Relaxed structures from a DFT study of the reaction SiH3* → SiH2* + H* (decomposition of an adsorbed fragment; the group's H moves to a surface Ge atom that is bonded to its site, and its Si atom bonds to a surface Ge atom that is bonded to its site) at neighbouring atoms of two dimers in one row (Ge-SiH3 and Ge-H) on otherwise clean Ge(001)-2×1

They can include metastable forms and reference structures, such as a clean host or a free molecule. Learned potentials proposed many of the starting structures, and made any amorphous part.

A slab (Ge112H36Si), relaxed in r2SCAN+rVV10 with the first 64 atoms held:
149
Lattice="16.001 0 0 0 16.001 0 0 0 25" pbc="T T F"
H 2 0.829 6
H 6 0.829 6
H 10.001 0.829 6
H 14.001 0.829 6
H 2 3.171 6
H 6 3.171 6
H 10.001 3.171 6
H 14.001 3.171 6
H 2 4.829 6
H 6 4.829 6
H 10.001 4.829 6
H 14.001 4.829 6
H 2 7.171 6
H 6 7.171 6
H 10.001 7.171 6
H 14.001 7.171 6
H 2 8.83 6
H 6 8.83 6
H 10.001 8.83 6
H 14.001 8.83 6
H 2 11.172 6
H 6 11.172 6
H 10.001 11.172 6
H 14.001 11.172 6
H 2 12.83 6
H 6 12.83 6
H 10.001 12.83 6
H 14.001 12.83 6
H 2 15.172 6
H 6 15.172 6
H 10.001 15.172 6
H 14.001 15.172 6
Ge 2 2 7
Ge 6 2 7
Ge 10.001 2 7
Ge 14.001 2 7
Ge 2 6 7
Ge 6 6 7
Ge 10.001 6 7
Ge 14.001 6 7
Ge 2 10.001 7
Ge 6 10.001 7
Ge 10.001 10.001 7
Ge 14.001 10.001 7
Ge 2 14.001 7
Ge 6 14.001 7
Ge 10.001 14.001 7
Ge 14.001 14.001 7
Ge 0 2 8.414
Ge 4 2 8.414
Ge 8.001 2 8.414
Ge 12.001 2 8.414
Ge 0 6 8.414
Ge 4 6 8.414
Ge 8.001 6 8.414
Ge 12.001 6 8.414
Ge 0 10.001 8.414
Ge 4 10.001 8.414
Ge 8.001 10.001 8.414
Ge 12.001 10.001 8.414
Ge 0 14.001 8.414
Ge 4 14.001 8.414
Ge 8.001 14.001 8.414
Ge 12.001 14.001 8.414
Ge 4.056 0.003 9.817
Ge 7.982 -0.001 9.821
Ge 12.061 -0.001 9.822
Ge 15.986 0.002 9.821
Ge 4.017 4.002 9.829
Ge 7.941 4 9.828
Ge 12.01 3.996 9.824
Ge 15.935 4.001 9.824
Ge 4.065 7.998 9.822
Ge 7.992 8.004 9.834
Ge 12.059 8.002 9.826
Ge 15.99 7.999 9.825
Ge 4.015 11.999 9.825
Ge 7.943 12 9.821
Ge 12.022 12.002 9.818
Ge 15.94 12 9.822
Ge 2.028 0.003 11.142
Ge 10.027 0.007 11.139
Ge 1.966 4.004 11.144
Ge 2.036 7.999 11.144
Ge 1.969 11.998 11.145
Ge 9.982 11.984 11.133
Ge 9.973 4.008 11.152
Ge 10.041 7.993 11.167
Ge 6.019 0.014 11.317
Ge 14.03 0.008 11.324
Ge 5.975 4.016 11.338
Ge 13.966 4.003 11.327
Ge 6.025 7.989 11.33
Ge 14.03 7.99 11.322
Ge 5.976 11.99 11.328
Ge 13.972 11.996 11.327
Ge 1.996 2.002 12.532
Ge 10.001 1.995 12.539
Ge 1.997 6.001 12.54
Ge 9.971 5.991 12.548
Ge 1.996 9.999 12.537
Ge 9.973 10.016 12.542
Ge 1.995 14.002 12.528
Ge 9.997 13.99 12.499
Ge 5.991 2.007 12.787
Ge 13.994 2.004 12.79
Ge 6.024 6.006 12.821
Ge 13.974 5.996 12.794
Ge 5.985 9.989 12.788
Ge 13.995 9.989 12.78
Ge 5.961 14.009 12.76
Ge 14.01 14.006 12.774
Ge 3.906 1.878 14.127
Ge 11.908 1.89 14.134
Ge 0.081 2.131 14.126
Ge 8.072 2.173 14.13
Ge 0.068 5.865 14.121
Ge 8.125 5.952 14.141
Ge 3.917 6.136 14.133
Ge 11.889 6.145 14.134
Ge 11.914 9.792 14.12
Ge 3.908 9.863 14.138
Ge 8.083 9.927 14.091
Ge 0.076 10.123 14.12
Ge 0.086 13.872 14.123
Ge 8.06 14.002 14.057
Ge 3.899 14.133 14.13
Ge 11.913 14.152 14.089
Ge 0.982 0.002 14.911
Ge 9.009 0.074 14.934
Ge 3.009 4.01 14.915
Ge 10.985 4.02 14.904
Ge 0.967 7.991 14.907
Ge 3.007 11.995 14.91
Ge 11.206 11.972 14.896
Ge 8.732 11.981 15.266
Ge 8.798 7.969 15.392
Ge 3.372 0.007 15.743
Ge 11.401 0 15.735
Ge 0.616 4.001 15.739
Ge 8.606 4.043 15.724
Ge 3.351 7.996 15.75
Ge 0.614 11.995 15.733
Ge 11.353 7.982 15.782
H 8.399 12.042 16.766
H 6.182 8.148 17.236
Si 7.648 8.037 17.473
H 7.909 6.802 18.256
H 8.083 9.21 18.277

A slab (Ge112H36Si), relaxed in r2SCAN+rVV10 with the first 64 atoms held:
149
Lattice="16.001 0 0 0 16.001 0 0 0 25" pbc="T T F"
H 2 0.829 6
H 6 0.829 6
H 10.001 0.829 6
H 14.001 0.829 6
H 2 3.171 6
H 6 3.171 6
H 10.001 3.171 6
H 14.001 3.171 6
H 2 4.829 6
H 6 4.829 6
H 10.001 4.829 6
H 14.001 4.829 6
H 2 7.171 6
H 6 7.171 6
H 10.001 7.171 6
H 14.001 7.171 6
H 2 8.83 6
H 6 8.83 6
H 10.001 8.83 6
H 14.001 8.83 6
H 2 11.172 6
H 6 11.172 6
H 10.001 11.172 6
H 14.001 11.172 6
H 2 12.83 6
H 6 12.83 6
H 10.001 12.83 6
H 14.001 12.83 6
H 2 15.172 6
H 6 15.172 6
H 10.001 15.172 6
H 14.001 15.172 6
Ge 2 2 7
Ge 6 2 7
Ge 10.001 2 7
Ge 14.001 2 7
Ge 2 6 7
Ge 6 6 7
Ge 10.001 6 7
Ge 14.001 6 7
Ge 2 10.001 7
Ge 6 10.001 7
Ge 10.001 10.001 7
Ge 14.001 10.001 7
Ge 2 14.001 7
Ge 6 14.001 7
Ge 10.001 14.001 7
Ge 14.001 14.001 7
Ge 0 2 8.414
Ge 4 2 8.414
Ge 8.001 2 8.414
Ge 12.001 2 8.414
Ge 0 6 8.414
Ge 4 6 8.414
Ge 8.001 6 8.414
Ge 12.001 6 8.414
Ge 0 10.001 8.414
Ge 4 10.001 8.414
Ge 8.001 10.001 8.414
Ge 12.001 10.001 8.414
Ge 0 14.001 8.414
Ge 4 14.001 8.414
Ge 8.001 14.001 8.414
Ge 12.001 14.001 8.414
Ge 7.942 0.001 9.829
Ge 12.01 0.004 9.826
Ge 15.935 0 9.825
Ge 4.055 3.997 9.817
Ge 7.981 4.001 9.82
Ge 12.065 3.999 9.82
Ge 15.987 3.999 9.822
Ge 4.012 8.001 9.824
Ge 7.942 8.002 9.821
Ge 12.022 7.999 9.819
Ge 15.939 8.002 9.823
Ge 4.065 12.003 9.822
Ge 7.992 11.997 9.833
Ge 12.061 12 9.825
Ge 15.989 12.003 9.825
Ge 4.017 15.999 9.829
Ge 2.028 3.999 11.144
Ge 10.029 3.989 11.134
Ge 1.968 8.002 11.146
Ge 9.98 8.016 11.134
Ge 2.035 12.005 11.144
Ge 1.966 15.998 11.144
Ge 10.041 12.012 11.162
Ge 9.973 15.991 11.156
Ge 6.019 3.985 11.317
Ge 14.031 3.993 11.325
Ge 5.974 8.011 11.323
Ge 13.972 8.007 11.329
Ge 6.025 12.013 11.329
Ge 14.03 12.013 11.324
Ge 5.975 15.987 11.337
Ge 13.966 15.998 11.33
Ge 1.996 1.999 12.531
Ge 10.003 2.006 12.538
Ge 1.996 5.999 12.533
Ge 10.003 6.003 12.493
Ge 1.996 10.003 12.533
Ge 9.974 9.99 12.535
Ge 1.997 14.001 12.541
Ge 9.969 14.008 12.551
Ge 5.991 1.993 12.789
Ge 13.995 1.998 12.793
Ge 5.958 5.993 12.753
Ge 14.01 5.996 12.774
Ge 5.985 10.01 12.784
Ge 13.997 10.013 12.784
Ge 6.024 13.998 12.818
Ge 13.975 14.004 12.798
Ge 8.062 6.001 14.042
Ge 8.074 1.829 14.13
Ge 0.083 1.867 14.127
Ge 3.905 2.123 14.127
Ge 11.908 2.122 14.138
Ge 3.902 5.87 14.134
Ge 11.912 5.852 14.089
Ge 0.084 6.126 14.126
Ge 0.082 9.879 14.122
Ge 3.906 10.138 14.132
Ge 8.085 10.065 14.084
Ge 11.911 10.215 14.122
Ge 3.919 13.867 14.129
Ge 11.887 13.865 14.137
Ge 0.071 14.132 14.125
Ge 8.122 14.052 14.143
Ge 9.001 3.931 14.936
Ge 0.982 3.996 14.914
Ge 3.01 8.006 14.913
Ge 11.191 8.033 14.885
Ge 0.977 12.008 14.916
Ge 3.01 15.992 14.915
Ge 10.985 15.993 14.908
Ge 8.721 8.015 15.283
Ge 8.8 12.028 15.371
Ge 3.374 3.994 15.744
Ge 11.398 4.008 15.743
Ge 0.616 8.004 15.734
Ge 3.368 12.005 15.747
Ge 0.618 15.998 15.741
Ge 8.607 15.959 15.72
Ge 11.346 12.025 15.786
H 8.078 11.983 16.736
H 6.587 7.902 17.617
Si 8.072 7.874 17.562
H 8.554 6.592 18.136
H 8.618 9.01 18.343

A slab (Ge112H36Si), relaxed in r2SCAN+rVV10 with the first 64 atoms held:
149
Lattice="16.001 0 0 0 16.001 0 0 0 25" pbc="T T F"
H 2 0.829 6
H 6 0.829 6
H 10.001 0.829 6
H 14.001 0.829 6
H 2 3.171 6
H 6 3.171 6
H 10.001 3.171 6
H 14.001 3.171 6
H 2 4.829 6
H 6 4.829 6
H 10.001 4.829 6
H 14.001 4.829 6
H 2 7.171 6
H 6 7.171 6
H 10.001 7.171 6
H 14.001 7.171 6
H 2 8.83 6
H 6 8.83 6
H 10.001 8.83 6
H 14.001 8.83 6
H 2 11.172 6
H 6 11.172 6
H 10.001 11.172 6
H 14.001 11.172 6
H 2 12.83 6
H 6 12.83 6
H 10.001 12.83 6
H 14.001 12.83 6
H 2 15.172 6
H 6 15.172 6
H 10.001 15.172 6
H 14.001 15.172 6
Ge 2 2 7
Ge 6 2 7
Ge 10.001 2 7
Ge 14.001 2 7
Ge 2 6 7
Ge 6 6 7
Ge 10.001 6 7
Ge 14.001 6 7
Ge 2 10.001 7
Ge 6 10.001 7
Ge 10.001 10.001 7
Ge 14.001 10.001 7
Ge 2 14.001 7
Ge 6 14.001 7
Ge 10.001 14.001 7
Ge 14.001 14.001 7
Ge 0 2 8.414
Ge 4 2 8.414
Ge 8.001 2 8.414
Ge 12.001 2 8.414
Ge 0 6 8.414
Ge 4 6 8.414
Ge 8.001 6 8.414
Ge 12.001 6 8.414
Ge 0 10.001 8.414
Ge 4 10.001 8.414
Ge 8.001 10.001 8.414
Ge 12.001 10.001 8.414
Ge 0 14.001 8.414
Ge 4 14.001 8.414
Ge 8.001 14.001 8.414
Ge 12.001 14.001 8.414
Ge 7.942 0.001 9.829
Ge 12.009 0.004 9.827
Ge 15.934 0 9.825
Ge 4.055 3.997 9.818
Ge 7.982 4.002 9.82
Ge 12.065 3.999 9.82
Ge 15.987 3.999 9.821
Ge 4.013 8.001 9.824
Ge 7.943 8.002 9.821
Ge 12.021 7.999 9.819
Ge 15.94 8.001 9.823
Ge 4.065 12.003 9.822
Ge 7.992 11.998 9.832
Ge 12.061 11.999 9.825
Ge 15.99 12.002 9.825
Ge 4.017 15.999 9.829
Ge 2.029 3.999 11.144
Ge 10.03 3.991 11.135
Ge 1.969 8.003 11.146
Ge 9.98 8.02 11.136
Ge 2.035 12.006 11.144
Ge 1.966 15.999 11.143
Ge 10.041 12.014 11.161
Ge 9.971 15.992 11.157
Ge 6.019 3.985 11.317
Ge 14.031 3.991 11.324
Ge 5.975 8.011 11.323
Ge 13.972 8.007 11.329
Ge 6.026 12.013 11.329
Ge 14.03 12.011 11.324
Ge 5.974 15.986 11.337
Ge 13.965 15.997 11.33
Ge 1.995 1.999 12.531
Ge 10.004 2.007 12.539
Ge 1.996 6 12.532
Ge 10.003 6.007 12.495
Ge 1.996 10.004 12.533
Ge 9.976 9.995 12.536
Ge 1.997 14.003 12.541
Ge 9.969 14.01 12.555
Ge 5.99 1.993 12.788
Ge 13.995 1.996 12.793
Ge 5.959 5.993 12.754
Ge 14.011 5.995 12.774
Ge 5.987 10.01 12.785
Ge 13.997 10.012 12.785
Ge 6.025 13.997 12.818
Ge 13.974 14.002 12.798
Ge 8.062 6.002 14.045
Ge 8.073 1.828 14.13
Ge 0.083 1.866 14.127
Ge 3.904 2.121 14.126
Ge 11.909 2.113 14.137
Ge 11.915 5.843 14.091
Ge 3.901 5.868 14.133
Ge 0.085 6.125 14.127
Ge 0.082 9.878 14.123
Ge 3.907 10.136 14.131
Ge 8.087 10.066 14.085
Ge 11.91 10.207 14.12
Ge 3.919 13.865 14.129
Ge 11.887 13.853 14.141
Ge 0.071 14.131 14.125
Ge 8.121 14.05 14.146
Ge 9.003 3.93 14.933
Ge 0.982 3.993 14.915
Ge 3.011 8.004 14.911
Ge 11.191 8.024 14.882
Ge 0.977 12.007 14.916
Ge 3.009 15.989 14.914
Ge 10.987 15.983 14.906
Ge 8.722 8.015 15.283
Ge 8.805 12.027 15.375
Ge 3.374 3.991 15.743
Ge 11.398 4 15.744
Ge 0.617 8.003 15.734
Ge 3.368 12.004 15.748
Ge 0.617 15.996 15.741
Ge 8.609 15.959 15.722
Ge 11.351 12.015 15.793
H 8.084 11.983 16.741
Si 8.117 7.878 17.575
H 6.635 7.904 17.668
H 8.619 6.6 18.141
H 8.682 9.018 18.338

A slab (Ge112H38Si), relaxed in r2SCAN+rVV10 with the first 64 atoms held:
151
Lattice="16.001 0 0 0 16.001 0 0 0 25" pbc="T T F"
H 2 0.829 6
H 6 0.829 6
H 10.001 0.829 6
H 14.001 0.829 6
H 2 3.171 6
H 6 3.171 6
H 10.001 3.171 6
H 14.001 3.171 6
H 2 4.829 6
H 6 4.829 6
H 10.001 4.829 6
H 14.001 4.829 6
H 2 7.171 6
H 6 7.171 6
H 10.001 7.171 6
H 14.001 7.171 6
H 2 8.83 6
H 6 8.83 6
H 10.001 8.83 6
H 14.001 8.83 6
H 2 11.172 6
H 6 11.172 6
H 10.001 11.172 6
H 14.001 11.172 6
H 2 12.83 6
H 6 12.83 6
H 10.001 12.83 6
H 14.001 12.83 6
H 2 15.172 6
H 6 15.172 6
H 10.001 15.172 6
H 14.001 15.172 6
Ge 2 2 7
Ge 6 2 7
Ge 10.001 2 7
Ge 14.001 2 7
Ge 2 6 7
Ge 6 6 7
Ge 10.001 6 7
Ge 14.001 6 7
Ge 2 10.001 7
Ge 6 10.001 7
Ge 10.001 10.001 7
Ge 14.001 10.001 7
Ge 2 14.001 7
Ge 6 14.001 7
Ge 10.001 14.001 7
Ge 14.001 14.001 7
Ge 0 2 8.414
Ge 4 2 8.414
Ge 8.001 2 8.414
Ge 12.001 2 8.414
Ge 0 6 8.414
Ge 4 6 8.414
Ge 8.001 6 8.414
Ge 12.001 6 8.414
Ge 0 10.001 8.414
Ge 4 10.001 8.414
Ge 8.001 10.001 8.414
Ge 12.001 10.001 8.414
Ge 0 14.001 8.414
Ge 4 14.001 8.414
Ge 8.001 14.001 8.414
Ge 12.001 14.001 8.414
Ge 4.02 -0.001 9.828
Ge 7.943 0.002 9.825
Ge 12.014 0.003 9.822
Ge 15.942 0.001 9.822
Ge 4.059 3.999 9.821
Ge 7.987 3.997 9.821
Ge 12.06 3.998 9.824
Ge 15.981 4.001 9.829
Ge 4.015 8.001 9.826
Ge 7.953 8.001 9.823
Ge 12.021 7.999 9.819
Ge 15.94 8 9.824
Ge 4.061 12.001 9.823
Ge 7.981 12.003 9.819
Ge 12.049 12.001 9.822
Ge 15.985 12.001 9.827
Ge 1.971 0 11.144
Ge 9.976 -0.002 11.149
Ge 2.029 4.002 11.144
Ge 10.027 3.998 11.145
Ge 1.969 8 11.147
Ge 9.986 8.002 11.143
Ge 2.031 12.002 11.147
Ge 10.017 12 11.141
Ge 13.973 0.008 11.323
Ge 6.028 3.992 11.32
Ge 14.023 4.007 11.338
Ge 5.982 8.006 11.321
Ge 13.974 7.994 11.33
Ge 6.027 12.007 11.328
Ge 14.017 11.996 11.324
Ge 5.979 15.994 11.337
Ge 2 2.001 12.531
Ge 10 2 12.543
Ge 2 6 12.538
Ge 10.042 5.993 12.51
Ge 2.001 10.001 12.537
Ge 10.003 10.001 12.503
Ge 2.001 14.003 12.537
Ge 9.965 14.003 12.514
Ge 5.999 2 12.793
Ge 14.002 2.001 12.795
Ge 5.986 5.998 12.767
Ge 13.982 6.002 12.809
Ge 5.999 10.001 12.784
Ge 14.001 9.999 12.787
Ge 6.019 14 12.806
Ge 14.013 14.003 12.771
Ge 0.09 1.872 14.128
Ge 8.083 1.859 14.142
Ge 3.911 2.128 14.127
Ge 11.917 2.149 14.144
Ge 3.916 5.87 14.133
Ge 11.875 5.909 14.126
Ge 8.099 6.03 14.052
Ge 0.082 6.131 14.129
Ge 0.085 9.867 14.132
Ge 8.121 10.001 14.056
Ge 11.879 9.998 14.067
Ge 3.917 10.131 14.131
Ge 3.92 13.87 14.127
Ge 11.902 13.98 14.066
Ge 0.086 14.13 14.132
Ge 8.123 14.092 14.123
Ge 10.959 0.053 14.94
Ge 0.987 4.003 14.915
Ge 9.034 3.958 14.943
Ge 3.019 8.002 14.918
Ge 0.985 11.998 14.915
Ge 3.015 15.996 14.914
Ge 8.771 8.009 15.343
Ge 11.271 7.976 15.311
Ge 8.714 12.023 15.31
Ge 11.209 11.993 15.329
Ge 0.624 0.002 15.744
Ge 3.379 3.997 15.744
Ge 11.418 4.03 15.744
Ge 0.627 7.997 15.744
Ge 3.377 12.003 15.742
Ge 8.577 15.975 15.74
H 11.769 8.015 16.769
H 8.215 11.982 16.765
H 11.769 12.015 16.761
H 6.347 7.945 17.41
Si 7.829 7.909 17.518
H 8.235 6.639 18.173
H 8.285 9.055 18.345

A slab (Ge112H36Si), relaxed in r2SCAN+rVV10 with the first 64 atoms held:
149
Lattice="16.001 0 0 0 16.001 0 0 0 25" pbc="T T F"
H 2 0.829 6
H 6 0.829 6
H 10.001 0.829 6
H 14.001 0.829 6
H 2 3.171 6
H 6 3.171 6
H 10.001 3.171 6
H 14.001 3.171 6
H 2 4.829 6
H 6 4.829 6
H 10.001 4.829 6
H 14.001 4.829 6
H 2 7.171 6
H 6 7.171 6
H 10.001 7.171 6
H 14.001 7.171 6
H 2 8.83 6
H 6 8.83 6
H 10.001 8.83 6
H 14.001 8.83 6
H 2 11.172 6
H 6 11.172 6
H 10.001 11.172 6
H 14.001 11.172 6
H 2 12.83 6
H 6 12.83 6
H 10.001 12.83 6
H 14.001 12.83 6
H 2 15.172 6
H 6 15.172 6
H 10.001 15.172 6
H 14.001 15.172 6
Ge 2 2 7
Ge 6 2 7
Ge 10.001 2 7
Ge 14.001 2 7
Ge 2 6 7
Ge 6 6 7
Ge 10.001 6 7
Ge 14.001 6 7
Ge 2 10.001 7
Ge 6 10.001 7
Ge 10.001 10.001 7
Ge 14.001 10.001 7
Ge 2 14.001 7
Ge 6 14.001 7
Ge 10.001 14.001 7
Ge 14.001 14.001 7
Ge 0 2 8.414
Ge 4 2 8.414
Ge 8.001 2 8.414
Ge 12.001 2 8.414
Ge 0 6 8.414
Ge 4 6 8.414
Ge 8.001 6 8.414
Ge 12.001 6 8.414
Ge 0 10.001 8.414
Ge 4 10.001 8.414
Ge 8.001 10.001 8.414
Ge 12.001 10.001 8.414
Ge 0 14.001 8.414
Ge 4 14.001 8.414
Ge 8.001 14.001 8.414
Ge 12.001 14.001 8.414
Ge 7.942 0.001 9.829
Ge 12.009 0.004 9.827
Ge 15.934 0 9.825
Ge 4.056 3.998 9.817
Ge 7.982 4.002 9.82
Ge 12.065 3.999 9.82
Ge 15.988 3.999 9.821
Ge 4.013 8.001 9.824
Ge 7.943 8.001 9.821
Ge 12.021 8 9.819
Ge 15.939 8.001 9.823
Ge 4.065 12.002 9.822
Ge 7.992 11.998 9.832
Ge 12.06 12 9.825
Ge 15.989 12.002 9.825
Ge 4.017 15.999 9.829
Ge 2.029 3.998 11.143
Ge 10.03 3.992 11.134
Ge 1.968 8.002 11.145
Ge 9.98 8.021 11.136
Ge 2.035 12.005 11.143
Ge 1.966 15.998 11.143
Ge 10.04 12.015 11.161
Ge 9.971 15.992 11.158
Ge 6.02 3.985 11.316
Ge 14.032 3.991 11.324
Ge 5.975 8.011 11.324
Ge 13.972 8.007 11.329
Ge 6.026 12.013 11.33
Ge 14.03 12.011 11.324
Ge 5.975 15.986 11.337
Ge 13.966 15.996 11.33
Ge 1.997 1.999 12.531
Ge 10.004 2.008 12.538
Ge 1.996 5.999 12.531
Ge 10.004 6.008 12.495
Ge 1.995 10.003 12.532
Ge 9.974 9.996 12.537
Ge 1.996 14.001 12.54
Ge 9.969 14.01 12.555
Ge 5.992 1.993 12.788
Ge 13.996 1.996 12.792
Ge 5.96 5.993 12.754
Ge 14.011 5.995 12.773
Ge 5.987 10.01 12.786
Ge 13.996 10.012 12.784
Ge 6.025 13.997 12.818
Ge 13.974 14.002 12.798
Ge 8.063 6.001 14.044
Ge 8.073 1.827 14.13
Ge 0.083 1.865 14.127
Ge 3.906 2.122 14.126
Ge 11.91 2.111 14.135
Ge 11.916 5.841 14.092
Ge 3.902 5.87 14.132
Ge 0.085 6.125 14.126
Ge 0.08 9.878 14.122
Ge 3.907 10.139 14.13
Ge 8.086 10.066 14.086
Ge 11.909 10.205 14.119
Ge 3.918 13.867 14.128
Ge 11.888 13.851 14.141
Ge 8.121 14.048 14.147
Ge 0.071 14.13 14.124
Ge 9.005 3.928 14.931
Ge 0.983 3.994 14.912
Ge 3.01 8.007 14.909
Ge 11.191 8.021 14.88
Ge 0.977 12.007 14.915
Ge 3.01 15.991 14.914
Ge 10.989 15.981 14.904
Ge 8.722 8.014 15.284
Ge 8.804 12.026 15.375
Ge 3.374 3.994 15.742
Ge 11.398 3.997 15.743
Ge 0.617 8.003 15.733
Ge 3.368 12.006 15.746
Ge 0.618 15.996 15.74
Ge 8.61 15.958 15.722
Ge 11.351 12.012 15.792
H 8.087 11.985 16.743
Si 8.117 7.866 17.575
H 6.635 7.8 17.66
H 8.694 6.628 18.158
H 8.606 9.047 18.327

A slab (Ge112H36Si), relaxed in r2SCAN+rVV10 with the first 64 atoms held:
149
Lattice="16.001 0 0 0 16.001 0 0 0 25" pbc="T T F"
H 2 0.829 6
H 6 0.829 6
H 10.001 0.829 6
H 14.001 0.829 6
H 2 3.171 6
H 6 3.171 6
H 10.001 3.171 6
H 14.001 3.171 6
H 2 4.829 6
H 6 4.829 6
H 10.001 4.829 6
H 14.001 4.829 6
H 2 7.171 6
H 6 7.171 6
H 10.001 7.171 6
H 14.001 7.171 6
H 2 8.83 6
H 6 8.83 6
H 10.001 8.83 6
H 14.001 8.83 6
H 2 11.172 6
H 6 11.172 6
H 10.001 11.172 6
H 14.001 11.172 6
H 2 12.83 6
H 6 12.83 6
H 10.001 12.83 6
H 14.001 12.83 6
H 2 15.172 6
H 6 15.172 6
H 10.001 15.172 6
H 14.001 15.172 6
Ge 2 2 7
Ge 6 2 7
Ge 10.001 2 7
Ge 14.001 2 7
Ge 2 6 7
Ge 6 6 7
Ge 10.001 6 7
Ge 14.001 6 7
Ge 2 10.001 7
Ge 6 10.001 7
Ge 10.001 10.001 7
Ge 14.001 10.001 7
Ge 2 14.001 7
Ge 6 14.001 7
Ge 10.001 14.001 7
Ge 14.001 14.001 7
Ge 0 2 8.414
Ge 4 2 8.414
Ge 8.001 2 8.414
Ge 12.001 2 8.414
Ge 0 6 8.414
Ge 4 6 8.414
Ge 8.001 6 8.414
Ge 12.001 6 8.414
Ge 0 10.001 8.414
Ge 4 10.001 8.414
Ge 8.001 10.001 8.414
Ge 12.001 10.001 8.414
Ge 0 14.001 8.414
Ge 4 14.001 8.414
Ge 8.001 14.001 8.414
Ge 12.001 14.001 8.414
Ge 7.941 0.001 9.829
Ge 12.01 0.004 9.826
Ge 15.935 0 9.825
Ge 4.055 3.998 9.817
Ge 7.981 4.003 9.821
Ge 12.065 4 9.82
Ge 15.988 4 9.822
Ge 4.013 8.001 9.824
Ge 7.942 8.002 9.821
Ge 12.022 8 9.819
Ge 15.94 8.001 9.823
Ge 4.064 12.002 9.822
Ge 7.991 11.997 9.833
Ge 12.06 12 9.825
Ge 15.989 12.002 9.825
Ge 4.017 15.999 9.829
Ge 2.029 4 11.145
Ge 10.031 3.993 11.135
Ge 1.969 8.001 11.146
Ge 9.981 8.019 11.134
Ge 2.034 12.004 11.144
Ge 1.966 15.999 11.144
Ge 10.041 12.011 11.161
Ge 9.972 15.992 11.156
Ge 6.018 3.986 11.317
Ge 14.032 3.991 11.324
Ge 5.974 8.011 11.324
Ge 13.973 8.006 11.329
Ge 6.025 12.013 11.33
Ge 14.03 12.011 11.324
Ge 5.974 15.986 11.337
Ge 13.966 15.997 11.33
Ge 1.996 2 12.532
Ge 10.002 2.008 12.538
Ge 1.997 6 12.534
Ge 10.004 6.008 12.496
Ge 1.996 10.002 12.534
Ge 9.975 9.992 12.535
Ge 1.996 14.002 12.54
Ge 9.967 14.008 12.55
Ge 5.989 1.994 12.788
Ge 13.997 1.996 12.792
Ge 5.957 5.993 12.756
Ge 14.012 5.995 12.774
Ge 5.985 10.01 12.786
Ge 13.995 10.012 12.784
Ge 6.024 13.997 12.819
Ge 13.975 14.002 12.797
Ge 8.061 6 14.044
Ge 8.071 1.828 14.129
Ge 0.083 1.866 14.127
Ge 3.904 2.124 14.128
Ge 11.91 2.114 14.134
Ge 11.916 5.841 14.091
Ge 3.902 5.871 14.138
Ge 0.085 6.126 14.127
Ge 0.08 9.877 14.121
Ge 3.906 10.138 14.133
Ge 8.086 10.064 14.084
Ge 11.907 10.203 14.118
Ge 3.917 13.868 14.128
Ge 11.887 13.856 14.138
Ge 8.122 14.048 14.143
Ge 0.071 14.131 14.123
Ge 9.003 3.928 14.933
Ge 0.982 3.995 14.917
Ge 3.007 8.008 14.915
Ge 11.191 8.02 14.886
Ge 0.975 12.006 14.916
Ge 3.009 15.992 14.915
Ge 10.986 15.986 14.902
Ge 8.719 8.013 15.285
Ge 8.803 12.026 15.373
Ge 3.374 3.993 15.747
Ge 11.4 3.999 15.743
Ge 0.613 8.004 15.736
Ge 3.367 12.007 15.747
Ge 0.617 15.996 15.74
Ge 8.609 15.958 15.719
Ge 11.348 12.015 15.786
H 8.084 11.984 16.739
H 6.59 7.852 17.621
Si 8.075 7.869 17.566
H 8.599 6.608 18.149
H 8.587 9.027 18.338
